Relaxed structures from a DFT study of atomic Cl adsorbed on Al/Ni-terminated NiAl(110) precovered with 7.5 AlCl per nm²

They can include metastable forms and reference structures, such as a clean host or a free molecule. Learned potentials proposed many of the starting structures, and made any amorphous part.

A slab (Al39Cl8Ni32), relaxed in rev-vdW-DF2 with the first 32 atoms held:
79
Lattice="9.9787 0 0 -3.3262 9.408 0 0 0 22.5" pbc="T T F"
Ni 0 0 6
Al 2.495 0 6
Ni 4.989 0 6
Al 7.484 0 6
Al -0.832 2.352 6
Ni 1.663 2.352 6
Al 4.158 2.352 6
Ni 6.652 2.352 6
Ni -1.663 4.704 6
Al 0.832 4.704 6
Ni 3.326 4.704 6
Al 5.821 4.704 6
Al -2.495 7.056 6
Ni 0 7.056 6
Al 2.495 7.056 6
Ni 4.989 7.056 6
Al 0.832 1.176 8.037
Ni 3.326 1.176 8.037
Al 5.821 1.176 8.037
Ni 8.316 1.176 8.037
Ni 0 3.528 8.037
Al 2.495 3.528 8.037
Ni 4.989 3.528 8.037
Al 7.484 3.528 8.037
Al -0.832 5.88 8.037
Ni 1.663 5.88 8.037
Al 4.158 5.88 8.037
Ni 6.653 5.88 8.037
Ni -1.663 8.232 8.037
Al 0.832 8.232 8.037
Ni 3.326 8.232 8.037
Al 5.821 8.232 8.037
Ni 6.657 2.35 10.043
Al 4.162 2.358 10.038
Ni -1.645 4.727 10.045
Ni 3.322 4.708 10.044
Al 5.824 4.709 10.023
Al -2.491 7.061 10.04
Ni 5.004 7.081 10.046
Al -0.839 9.397 10.046
Al -0.82 2.345 10.114
Ni 1.655 2.332 10.074
Al 0.831 4.696 10.121
Ni 0.002 7.042 10.079
Al 2.483 7.064 10.113
Ni 1.647 9.393 10.075
Al 4.151 9.406 10.12
Ni 6.639 9.406 10.079
Ni 3.326 1.177 12.03
Al 7.487 3.551 11.997
Al 4.178 5.891 11.997
Ni 6.648 5.874 12.034
Ni -1.679 8.21 12.035
Al 5.764 1.223 12.051
Al 2.557 3.49 12.051
Ni 5.031 3.588 12.084
Al -0.825 5.887 12.147
Al 5.825 8.241 12.147
Al 0.835 1.138 12.15
Al 0.794 8.223 12.15
Ni 8.219 1.226 12.257
Ni 0.015 3.506 12.324
Ni 1.741 5.805 12.257
Ni 3.3 8.239 12.322
Al 5.915 4.839 14.011
Al 7.227 0.124 14.179
Al 8.92 2.518 14.172
Al 1.034 4.505 14.181
Al 2.727 6.898 14.17
Al -1.831 7.993 14.245
Al 3.588 1.55 14.261
Cl 5.496 1.119 15.548
Cl 2.558 3.213 15.547
Cl 7.348 3.757 15.5
Cl 4.425 5.841 15.499
Cl 2.513 0.047 15.682
Cl 8.834 0.772 15.778
Cl 1.112 6.24 15.778
Cl 7.391 6.907 15.926

A slab (Al39Cl8Ni32), relaxed in rev-vdW-DF2 with the first 32 atoms held:
79
Lattice="9.9787 0 0 -3.3262 9.408 0 0 0 22.5" pbc="T T F"
Ni 0 0 6
Al 2.495 0 6
Ni 4.989 0 6
Al 7.484 0 6
Al -0.832 2.352 6
Ni 1.663 2.352 6
Al 4.158 2.352 6
Ni 6.652 2.352 6
Ni -1.663 4.704 6
Al 0.832 4.704 6
Ni 3.326 4.704 6
Al 5.821 4.704 6
Al -2.495 7.056 6
Ni 0 7.056 6
Al 2.495 7.056 6
Ni 4.989 7.056 6
Al 0.832 1.176 8.037
Ni 3.326 1.176 8.037
Al 5.821 1.176 8.037
Ni 8.316 1.176 8.037
Ni 0 3.528 8.037
Al 2.495 3.528 8.037
Ni 4.989 3.528 8.037
Al 7.484 3.528 8.037
Al -0.832 5.88 8.037
Ni 1.663 5.88 8.037
Al 4.158 5.88 8.037
Ni 6.653 5.88 8.037
Ni -1.663 8.232 8.037
Al 0.832 8.232 8.037
Ni 3.326 8.232 8.037
Al 5.821 8.232 8.037
Ni 4.986 0.005 10.037
Al 0.848 4.711 10.038
Ni 0.012 7.076 10.03
Al 2.48 0.007 10.062
Ni 1.646 2.341 10.099
Al 9.121 2.33 10.07
Al 4.151 2.368 10.051
Ni 6.649 2.362 10.065
Ni 3.342 4.725 10.084
Al 5.821 4.701 10.093
Ni 8.313 4.677 10.107
Al 7.476 7.047 10.06
Al 2.508 7.069 10.077
Ni 4.996 7.052 10.079
Al 4.155 9.407 10.086
Ni 6.636 9.388 10.084
Al 5.797 1.18 12.021
Al -0.784 5.918 11.975
Al 0.757 1.165 12.087
Ni 3.347 1.25 12.071
Ni 0.061 3.501 12.066
Al 7.45 3.509 12.093
Al 2.475 3.582 12.094
Ni 1.685 5.862 12.144
Al 4.171 5.885 12.089
Ni -1.695 8.188 12.056
Al 0.839 8.241 12.053
Al 5.782 8.224 12.132
Ni 4.917 3.455 12.215
Ni 6.665 5.947 12.203
Ni 3.262 8.307 12.226
Ni 8.267 1.145 12.311
Cl 2.032 0.322 13.94
Al 5.802 4.716 13.992
Al -0.823 2.544 14.064
Al 0.368 4.941 14.073
Al -2.047 6.628 14.099
Al 2.628 6.937 14.064
Al 4.178 2.344 14.151
Al 7.357 0.155 14.258
Cl 5.436 0.927 15.468
Cl 2.737 3.046 15.609
Cl 4.209 7.723 15.655
Cl 1.306 6.222 15.8
Cl 8.765 1.408 15.941
Cl 5.992 4.409 16.097
Cl -2.172 7.42 16.071

A slab (Al39Cl8Ni32), relaxed in rev-vdW-DF2 with the first 32 atoms held:
79
Lattice="9.9787 0 0 -3.3262 9.408 0 0 0 22.5" pbc="T T F"
Ni 0 0 6
Al 2.495 0 6
Ni 4.989 0 6
Al 7.484 0 6
Al -0.832 2.352 6
Ni 1.663 2.352 6
Al 4.158 2.352 6
Ni 6.652 2.352 6
Ni -1.663 4.704 6
Al 0.832 4.704 6
Ni 3.326 4.704 6
Al 5.821 4.704 6
Al -2.495 7.056 6
Ni 0 7.056 6
Al 2.495 7.056 6
Ni 4.989 7.056 6
Al 0.832 1.176 8.037
Ni 3.326 1.176 8.037
Al 5.821 1.176 8.037
Ni 8.316 1.176 8.037
Ni 0 3.528 8.037
Al 2.495 3.528 8.037
Ni 4.989 3.528 8.037
Al 7.484 3.528 8.037
Al -0.832 5.88 8.037
Ni 1.663 5.88 8.037
Al 4.158 5.88 8.037
Ni 6.653 5.88 8.037
Ni -1.663 8.232 8.037
Al 0.832 8.232 8.037
Ni 3.326 8.232 8.037
Al 5.821 8.232 8.037
Al 7.484 0.011 10.03
Al 2.485 7.052 10.03
Ni 4.979 7.063 10.034
Ni 0.029 0.028 10.065
Ni 1.671 2.346 10.058
Al 4.171 2.339 10.095
Al -0.822 2.384 10.06
Ni 6.657 2.369 10.058
Al 0.805 4.685 10.06
Ni 3.31 4.667 10.065
Al 5.81 4.718 10.093
Ni 8.288 4.724 10.096
Ni -0.014 7.047 10.059
Al 7.468 7.062 10.093
Al -0.815 9.4 10.095
Ni 1.665 9.407 10.113
Ni 8.313 1.211 12.012
Ni 1.629 5.871 12.012
Al 4.088 5.906 12.041
Ni 3.371 8.201 12.034
Al 5.773 8.29 12.042
Al 5.913 1.144 12.14
Al 0.857 1.188 12.094
Al 2.492 3.501 12.093
Al 7.437 3.542 12.093
Al -0.86 5.92 12.094
Al 0.893 8.157 12.141
Ni 3.48 1.068 12.201
Ni -0.017 3.54 12.248
Ni 4.937 3.598 12.2
Ni -1.746 8.259 12.2
Ni 6.618 5.905 12.296
Al 9.044 2.251 13.977
Al 0.893 4.835 13.977
Al 4.196 2.327 14.074
Al -0.795 9.381 14.074
Al 5.64 4.834 14.156
Al 7.302 7.184 14.156
Al 3.697 7.971 14.319
Cl 3.952 5.866 15.397
Cl 5.768 8.434 15.396
Cl 2.601 1.69 15.672
Cl 5.64 3.115 15.723
Cl -1.055 7.757 15.724
Cl 2.367 8.914 15.739
Cl 8.867 2.228 16.081
Cl 0.857 5.009 16.081

A slab (Al39Cl8Ni32), relaxed in rev-vdW-DF2 with the first 32 atoms held:
79
Lattice="9.9787 0 0 -3.3262 9.408 0 0 0 22.5" pbc="T T F"
Ni 0 0 6
Al 2.495 0 6
Ni 4.989 0 6
Al 7.484 0 6
Al -0.832 2.352 6
Ni 1.663 2.352 6
Al 4.158 2.352 6
Ni 6.652 2.352 6
Ni -1.663 4.704 6
Al 0.832 4.704 6
Ni 3.326 4.704 6
Al 5.821 4.704 6
Al -2.495 7.056 6
Ni 0 7.056 6
Al 2.495 7.056 6
Ni 4.989 7.056 6
Al 0.832 1.176 8.037
Ni 3.326 1.176 8.037
Al 5.821 1.176 8.037
Ni 8.316 1.176 8.037
Ni 0 3.528 8.037
Al 2.495 3.528 8.037
Ni 4.989 3.528 8.037
Al 7.484 3.528 8.037
Al -0.832 5.88 8.037
Ni 1.663 5.88 8.037
Al 4.158 5.88 8.037
Ni 6.653 5.88 8.037
Ni -1.663 8.232 8.037
Al 0.832 8.232 8.037
Ni 3.326 8.232 8.037
Al 5.821 8.232 8.037
Al 7.499 0.014 10.035
Al 0.824 4.685 10.035
Ni 0.001 7.076 10.035
Al 2.498 7.053 10.018
Ni 1.645 9.4 10.036
Ni 0.004 0.009 10.073
Al 2.495 -0.001 10.083
Ni 1.656 2.345 10.073
Al 4.162 2.359 10.079
Ni 6.677 2.389 10.068
Al 9.145 2.353 10.117
Ni 3.339 4.701 10.083
Al 5.815 4.708 10.141
Ni 8.289 4.669 10.067
Ni 4.996 7.044 10.083
Al 7.478 7.05 10.079
Al 0.795 1.201 12.05
Al 5.817 1.157 11.976
Al -0.815 5.89 11.975
Ni 1.661 5.89 11.974
Ni 3.316 8.23 11.974
Al 2.51 3.507 12.084
Al 5.845 8.225 12.084
Ni 8.225 1.04 12.245
Ni 3.378 1.106 12.172
Al 7.498 3.518 12.15
Ni 0.099 3.659 12.247
Al 4.104 5.918 12.154
Ni -1.581 8.207 12.172
Al 0.897 8.185 12.214
Ni 4.931 3.502 12.309
Ni 6.657 5.944 12.309
Al -0.742 2.288 13.976
Al 2.155 0.242 14.07
Al 4.356 2.148 14.124
Al 5.764 4.744 14.114
Al 0.932 5.009 14.066
Al -2.236 6.937 14.124
Al 3.904 9.21 14.065
Cl 5.895 1.071 15.477
Cl -0.714 5.837 15.478
Cl 2.419 4.97 15.606
Cl 4.448 7.827 15.606
Cl 2.802 1.738 15.746
Cl -2.356 8.539 15.749
Cl -0.747 2.288 16.1
Cl 5.987 4.581 16.227

A slab (Al39Cl7Ni32), relaxed in rev-vdW-DF2 with the first 32 atoms held:
78
Lattice="9.9787 0 0 -3.3262 9.408 0 0 0 22.5" pbc="T T F"
Ni 0 0 6
Al 2.495 0 6
Ni 4.989 0 6
Al 7.484 0 6
Al -0.832 2.352 6
Ni 1.663 2.352 6
Al 4.158 2.352 6
Ni 6.652 2.352 6
Ni -1.663 4.704 6
Al 0.832 4.704 6
Ni 3.326 4.704 6
Al 5.821 4.704 6
Al -2.495 7.056 6
Ni 0 7.056 6
Al 2.495 7.056 6
Ni 4.989 7.056 6
Al 0.832 1.176 8.037
Ni 3.326 1.176 8.037
Al 5.821 1.176 8.037
Ni 8.316 1.176 8.037
Ni 0 3.528 8.037
Al 2.495 3.528 8.037
Ni 4.989 3.528 8.037
Al 7.484 3.528 8.037
Al -0.832 5.88 8.037
Ni 1.663 5.88 8.037
Al 4.158 5.88 8.037
Ni 6.653 5.88 8.037
Ni -1.663 8.232 8.037
Al 0.832 8.232 8.037
Ni 3.326 8.232 8.037
Al 5.821 8.232 8.037
Ni 1.633 2.316 10.048
Al 4.166 2.368 10.021
Al -0.837 9.402 10.017
Al 7.481 0.017 10.083
Al 9.147 2.344 10.142
Ni 6.673 2.409 10.063
Ni -1.65 4.699 10.097
Al 0.83 4.69 10.082
Ni 3.356 4.744 10.071
Al 5.837 4.727 10.105
Ni -0.01 7.039 10.055
Al 7.471 7.038 10.062
Al 2.484 7.055 10.088
Ni 4.984 7.069 10.061
Ni 1.649 9.375 10.051
Ni 6.64 9.407 10.072
Ni 3.311 1.179 11.996
Al 5.788 1.193 11.96
Al 2.516 3.494 11.958
Ni -1.644 8.253 11.983
Al 7.494 3.548 12.117
Al -0.773 5.881 12.11
Al 4.199 5.893 12.096
Al 5.771 8.258 12.083
Al 0.862 1.132 12.173
Ni 4.964 3.464 12.191
Ni 1.735 5.81 12.182
Al 0.758 8.259 12.162
Ni 3.196 8.291 12.169
Ni 8.266 1.133 12.341
Ni 0.053 3.524 12.318
Ni 6.725 5.995 12.282
Al 4.052 2.216 13.988
Al 5.825 4.712 14.004
Al -2.344 7.337 13.98
Al 7.151 0.118 14.128
Al 9.103 2.358 14.13
Al 1.129 4.517 14.13
Al 2.535 7.004 14.058
Cl 5.402 1.116 15.496
Cl 2.588 3.146 15.506
Cl 4.029 7.86 15.71
Cl 1.073 6.159 15.756
Cl -2.204 7.938 15.998
Cl 5.863 4.699 16.127
Cl 9.032 2.33 16.266
